Relaxed crystal structures

Sc(SH)S (Cmc21), relaxed in vdW-DF3-opt2:
{"group": "Cmc2_1", "cell": {"a": 3.729, "b": 16.306, "c": 5.078}, "sites": [["Sc", "4a", 0, 0.1897, 0], ["H", "4a", 0, 0.4522, 0.2852], ["S", "4a", 0, 0.1984, 0.502], ["S", "4a", 0, 0.4188, 0.5323]]}

ZrSeS2 (P21/m), relaxed in vdW-DF3-opt2:
{"group": "P2_1/m", "cell": {"a": 5.319, "b": 3.671, "c": 9.065, "beta": 97.09}, "sites": [["Zr", "2e", 0.215, 0.25, 0.3338], ["Se", "2e", 0.737, 0.25, 0.4401], ["S", "2e", 0.0215, 0.25, 0.8333], ["S", "2e", 0.6277, 0.25, 0.8385]]}

AgAuS2 (C2/m), relaxed in vdW-DF3-opt2:
{"group": "C2/m", "cell": {"a": 7.574, "b": 3.554, "c": 6.528, "beta": 113.12}, "sites": [["Ag", "2a", 0, 0, 0], ["Au", "2d", 0, 0.5, 0.5], ["S", "4i", 0.1653, 0, 0.7467]]}

HgZrS2 (P-1), relaxed in vdW-DF3-opt2:
{"group": "P-1", "cell": {"a": 3.597, "b": 6.263, "c": 9.203, "alpha": 79.11, "beta": 79.57, "gamma": 89.99}, "sites": [["Hg", "2i", 0.0099, 0.2571, 0.4906], ["Zr", "2i", 0.2492, 0.7491, 0.0014], ["S", "2i", 0.1732, 0.0384, 0.1664], ["S", "2i", 0.3286, 0.4656, 0.8307]]}

PbSnS2 (Pmc21), relaxed in vdW-DF3-opt2:
{"group": "Pmc2_1", "cell": {"a": 4.1, "b": 4.284, "c": 11.49}, "sites": [["Pb", "2a", 0, 0.137, 0], ["Sn", "2b", 0.5, 0.3753, 0.2409], ["S", "2a", 0, 0.2199, 0.7561], ["S", "2b", 0.5, 0.3066, 0.4644]]}

AsTeS2 (P1), relaxed in vdW-DF3-opt2:
{"group": "P1", "cell": {"a": 4.399, "b": 5.829, "c": 8.547, "alpha": 85.69, "beta": 101.48, "gamma": 85.33}, "sites": [["As", "1a", 0, 0, 0], ["As", "1a", 0.5154, 0.5499, 0.9071], ["Te", "1a", 0.0882, 0.0376, 0.4462], ["Te", "1a", 0.263, 0.5445, 0.458], ["S", "1a", 0.0955, 0.4873, 0.7146], ["S", "1a", 0.2012, 0.62, 0.0928], ["S", "1a", 0.5639, 0.9261, 0.8139], ["S", "1a", 0.7119, 0.0634, 0.1937]]}

TlSeS2 (P1), relaxed in vdW-DF3-opt2:
{"group": "P1", "cell": {"a": 6.069, "b": 6.155, "c": 6.94, "alpha": 90.06, "beta": 61.95, "gamma": 78.63}, "sites": [["Tl", "1a", 0, 0, 0], ["Tl", "1a", 0.4121, 0.4043, 0.3655], ["Se", "1a", 0.0784, 0.5113, 0.1279], ["Se", "1a", 0.6192, 0.8461, 0.8254], ["S", "1a", 0.307, 0.9003, 0.4979], ["S", "1a", 0.4439, 0.35, 0.8188], ["S", "1a", 0.6621, 0.853, 0.4796], ["S", "1a", 0.7348, 0.4678, 0.8333]]}

Al(SH)S (Cmc21), relaxed in vdW-DF3-opt2:
{"group": "Cmc2_1", "cell": {"a": 3.459, "b": 16.322, "c": 4.87}, "sites": [["Al", "4a", 0, 0.1903, 0], ["H", "4a", 0, 0.4387, 0.2654], ["S", "4a", 0, 0.2058, 0.5027], ["S", "4a", 0, 0.4114, 0.5297]]}

AuS2Br (C2221), relaxed in vdW-DF3-opt2:
{"group": "C222_1", "cell": {"a": 8.465, "b": 11.601, "c": 4.232}, "sites": [["Au", "4a", 0.2167, 0, 0], ["S", "8c", 0.1119, 0.383, 0.806], ["Br", "4b", 0, 0.132, 0.25]]}

Lu(SH)S (Cmc21), relaxed in vdW-DF3-opt2:
{"group": "Cmc2_1", "cell": {"a": 3.91, "b": 16.574, "c": 5.272}, "sites": [["Lu", "4a", 0, 0.1861, 0], ["H", "4a", 0, 0.4591, 0.3036], ["S", "4a", 0, 0.2003, 0.5023], ["S", "4a", 0, 0.4235, 0.5384]]}
